Relaxed surfaces of YBC (Cmcm)

Miller indices refer to the conventional cell with roughly a = 3.6 Å, b = 13.2 Å, c = 3.4 Å. A slab's termination, or an adsorbate's site, needn't be the most stable one. Unless it was free, the lattice is the bulk crystal's, which may come from another functional.

A (051) slab (22 B, 22 C and 22 Y atoms), relaxed in PBEsol:
66
Lattice="3.6231 0 0 0 20.9291 0 0 0 26.4315" pbc="T T F"
Y 0 18.538 7.85
B 1.812 15.752 8.151
B 0 3.161 8.431
C 1.812 17.155 8.495
B 0 4.717 8.571
Y 1.812 6.98 8.697
B 1.812 14.287 8.83
Y 1.812 0.541 8.985
C 0 2.111 9.353
C 0 5.753 9.539
B 1.812 12.927 9.731
C 0 19.907 9.651
Y 0 9.986 9.886
Y 0 15.885 9.902
C 1.812 11.508 10.221
Y 1.812 3.865 10.537
C 1.812 8.297 10.469
C 1.812 14.322 10.453
B 0 1.538 10.809
Y 1.812 18.721 10.907
B 0 20.7 10.989
Y 0 6.998 11.65
B 1.812 10.882 11.724
Y 0 12.965 11.696
C 0 17.241 11.714
C 0 2.647 11.837
B 1.812 9.037 11.809
C 1.812 5.405 12.468
B 0 19.968 12.742
Y 1.812 1.177 12.819
Y 1.812 15.962 12.793
C 1.812 11.787 12.933
B 0 18.046 12.98
B 1.812 8.191 13.451
C 0 14.45 13.499
Y 0 4.13 13.612
Y 0 10.274 13.638
B 1.812 6.268 13.69
C 0 20.832 13.964
C 1.812 2.66 14.595
B 0 17.199 14.622
C 1.812 8.995 14.717
Y 1.812 13.272 14.735
B 0 15.355 14.708
Y 1.812 19.239 14.781
B 1.812 5.536 15.443
Y 0 7.515 15.524
B 1.812 3.769 15.622
Y 0 1.442 15.894
C 0 11.914 15.978
C 0 17.94 15.962
C 0 14.729 16.21
Y 1.812 10.352 16.53
Y 1.812 16.25 16.546
B 0 13.309 16.7
C 1.812 6.33 16.781
C 1.812 20.484 16.893
C 1.812 3.197 17.079
Y 0 4.766 17.446
B 0 11.95 17.601
Y 0 19.257 17.735
B 1.812 0.591 17.861
C 0 9.082 17.936
B 1.812 2.146 18
B 0 10.485 18.28
Y 1.812 7.699 18.582

A (041) slab (10 B, 10 C and 10 Y atoms), relaxed in PBEsol:
30
Lattice="3.6231 0 0 1.8115 9.1458 0 0 0 26.1718" pbc="T T F"
B 3.623 3.718 8.236
Y 1.812 7.49 8.2
B 3.623 5.278 8.267
Y 1.812 1.258 9.071
C 3.623 6.36 9.179
C 3.623 2.82 9.303
C 1.812 8.923 9.878
Y 1.812 4.634 10.313
B 3.623 2.384 10.798
B 3.623 0.651 11.144
Y 3.623 7.782 11.17
C 3.623 3.576 11.719
C 1.812 6.324 12.12
Y 1.812 2.169 12.795
B 3.623 0.074 12.891
B 1.812 7.255 13.281
Y 3.623 5.16 13.376
C 3.623 1.006 14.052
C 1.812 3.753 14.453
B 1.812 6.679 15.028
Y 3.623 8.694 15.002
B 1.812 4.945 15.373
Y 3.623 2.695 15.858
C 1.812 7.553 16.294
C 1.812 4.51 16.869
C 1.812 0.969 16.993
Y 3.623 6.071 17.101
B 1.812 2.051 17.905
B 1.812 3.611 17.936
Y 1.812 8.986 17.971

A (150) slab (24 B, 24 C and 24 Y atoms), relaxed in PBEsol:
72
Lattice="6.7805 0 0 0 10.9413 0 0 0 28.7099" pbc="T T F"
C 2.013 7.598 8.253
B 3.453 7.567 8.365
C 4.754 7.888 8.886
Y 5.956 10.068 9.003
B 0.792 7.886 9.09
Y 2.548 9.973 9.093
C 0.87 0.597 9.638
C 4.267 0.565 9.63
B 6.008 7.385 9.632
B 2.274 7.264 9.806
Y 0.812 5.163 9.876
Y 4.194 5.261 9.865
Y 2.552 1.933 10.924
Y 5.943 1.942 10.944
C 5.914 6.408 10.857
C 2.521 6.387 10.966
B 0.839 10.798 10.964
B 4.259 10.781 10.959
C 0.85 3.658 11.577
C 4.239 3.663 11.552
B 2.556 10.204 11.727
B 5.942 10.234 11.731
Y 4.249 8 11.811
Y 0.824 7.996 11.853
B 4.246 2.843 12.844
B 0.86 2.826 12.859
Y 2.536 5.004 12.91
Y 5.93 5.015 12.868
C 2.548 9.384 12.961
C 5.918 9.398 12.961
B 2.544 2.324 13.672
B 5.921 2.323 13.687
Y 0.847 0.064 13.798
Y 4.24 0.062 13.805
C 0.838 6.61 13.793
C 4.241 6.621 13.782
C 2.55 1.497 14.905
C 5.928 1.486 14.916
Y 2.542 8.043 14.9
Y 5.929 8.045 14.893
B 0.844 5.783 15.026
B 4.248 5.783 15.011
C 0.84 9.665 15.737
C 4.25 9.65 15.737
Y 0.852 3.103 15.788
Y 4.239 3.092 15.83
B 2.529 5.281 15.839
B 5.923 5.264 15.854
Y 2.564 0.111 16.845
Y 5.919 0.106 16.887
B 0.833 8.844 16.971
B 4.227 8.814 16.967
C 2.539 4.449 17.121
C 5.93 4.443 17.146
C 0.868 1.72 17.732
B 2.55 8.25 17.734
B 5.91 8.267 17.739
C 4.255 1.699 17.841
Y 0.837 6.173 17.774
Y 4.226 6.164 17.754
Y 5.974 2.845 18.833
Y 2.576 2.944 18.822
B 1.115 0.842 18.892
B 4.161 0.722 19.066
C 2.519 7.509 19.06
C 5.902 7.541 19.068
B 2.596 0.22 19.608
Y 0.841 9.075 19.605
Y 4.213 8.98 19.695
C 5.415 0.219 19.812
B 6.716 0.54 20.333
C 1.375 0.509 20.445

A (061) slab (12 B, 12 C and 12 Y atoms), relaxed in PBEsol:
36
Lattice="3.6231 0 0 1.8115 11.8792 0 0 0 26.5416" pbc="T T F"
B 3.623 2.764 8.521
B 3.623 4.305 8.781
Y 1.812 0.003 8.905
Y 1.812 6.57 9.199
C 3.623 1.585 9.278
C 1.812 10.383 9.45
C 3.623 5.248 9.845
B 3.623 0.984 10.737
Y 1.812 3.278 10.682
Y 3.623 9.212 10.71
B 1.812 11.076 10.829
C 1.812 7.6 11.135
C 3.623 1.981 11.863
Y 3.623 6.24 12.121
B 1.812 8.274 12.504
B 1.812 10.209 12.519
Y 1.812 0.447 12.743
C 1.812 4.606 12.736
Y 3.623 3.261 13.799
C 1.812 10.981 13.806
B 1.812 5.378 14.022
B 1.812 7.313 14.037
Y 3.623 9.347 14.421
C 1.812 1.727 14.679
C 1.812 7.987 15.406
B 1.812 4.511 15.712
B 1.812 2.724 15.804
Y 3.623 6.375 15.831
Y 3.623 0.43 15.86
C 3.623 10.339 16.696
C 1.812 5.204 17.092
C 1.812 2.123 17.264
Y 1.812 9.017 17.342
Y 3.623 3.705 17.637
B 3.623 11.282 17.761
B 1.812 0.944 18.02

A (010) slab (6 B, 6 C and 6 Y atoms), relaxed in PBEsol:
18
Lattice="3.3903 0 0 0 3.6231 0 0 0 31.4986" pbc="T T F"
C 2.519 3.612 7.614
Y 0.825 1.8 7.837
B 2.502 3.612 9.1
B 0.856 3.612 10.089
Y 2.535 1.8 11.41
C 0.842 3.612 11.569
C 2.532 1.8 13.788
Y 0.836 3.612 13.947
B 2.531 1.8 15.268
B 0.839 1.8 16.232
Y 2.533 3.612 17.553
C 0.837 1.8 17.713
C 2.527 3.612 19.932
Y 0.834 1.8 20.091
B 2.513 3.612 21.412
B 0.868 3.612 22.401
Y 2.544 1.8 23.664
C 0.85 3.612 23.887
